Relaxed structures from a DFT study of the recoil ejection of F from the surface of Si(100)-(2×1), with one Cl on each dimer atom, then modified (Cl replaced by F: 1.7 per nm²)

They can include metastable forms, forms that only their symmetry keeps from distorting, and reference structures, such as a clean host or a free molecule. Many lattices were held, and may come from another functional. Learned potentials proposed many of the starting structures, and made any amorphous part.

A slab (6 Cl, 2 F, 16 H and 56 Si atoms), relaxed in r2SCAN with the first 32 atoms held:
80
Lattice="10.8715 0 0 0 10.8715 0 0 0 24.9" pbc="T T F"
H 0.805 0.805 2.004
H 6.24 0.804 2
H 1.913 1.913 2.004
H 7.35 1.914 2
H 3.523 3.523 2.004
H 8.958 3.522 2
H 4.63 4.63 2.004
H 10.068 4.632 2
H 0.804 6.24 2
H 6.241 6.241 2.004
H 1.914 7.35 2
H 7.348 7.348 2.004
H 3.522 8.958 2
H 8.959 8.959 2.004
H 4.632 10.068 2
H 10.066 10.066 2.004
Si 0 0 2.927
Si 5.436 0 2.927
Si 2.718 2.718 2.927
Si 8.154 2.718 2.927
Si 0 5.436 2.927
Si 5.436 5.436 2.927
Si 2.718 8.154 2.927
Si 8.154 8.154 2.927
Si 4.077 1.359 4.286
Si 9.513 1.359 4.286
Si 1.359 4.077 4.286
Si 6.795 4.077 4.286
Si 4.077 6.795 4.286
Si 9.513 6.795 4.286
Si 1.359 9.513 4.286
Si 6.795 9.513 4.286
Si 8.131 0.022 5.642
Si 5.457 2.698 5.643
Si 10.851 2.738 5.643
Si 8.177 5.413 5.642
Si 2.697 5.456 5.643
Si 0.02 8.132 5.643
Si 5.416 8.175 5.643
Si 2.739 10.851 5.643
Si 1.358 1.358 6.926
Si 4.078 4.078 6.927
Si 6.798 6.794 6.923
Si 9.509 9.513 6.923
Si 6.795 1.362 7.077
Si 9.512 4.074 7.077
Si 1.358 6.793 7.074
Si 4.078 9.514 7.074
Si 2.718 2.718 8.247
Si 5.442 5.437 8.248
Si 8.154 8.154 8.248
Si 10.865 10.87 8.249
Si 5.436 0.004 8.472
Si 8.154 2.718 8.479
Si 0 5.431 8.472
Si 2.718 8.153 8.465
Si 9.577 1.292 9.735
Si 4.012 1.427 9.728
Si 1.424 4.008 9.728
Si 6.731 4.143 9.735
Si 4.142 6.733 9.72
Si 9.45 6.855 9.725
Si 6.857 9.452 9.725
Si 1.294 9.574 9.719
Si 2.219 0.492 10.934
Si 0.509 2.207 10.944
Si 4.928 3.227 10.944
Si 3.218 4.943 10.934
Si 7.652 5.944 10.941
Si 5.94 7.65 10.93
Si 10.368 8.656 10.93
Si 8.655 10.362 10.941
F 5.548 8.041 12.443
F 10.761 8.265 12.442
Cl 0.019 2.701 12.881
Cl 5.419 2.733 12.88
Cl 2.722 5.493 12.854
Cl 8.164 5.489 12.883
Cl 2.717 10.812 12.852
Cl 8.145 10.817 12.883
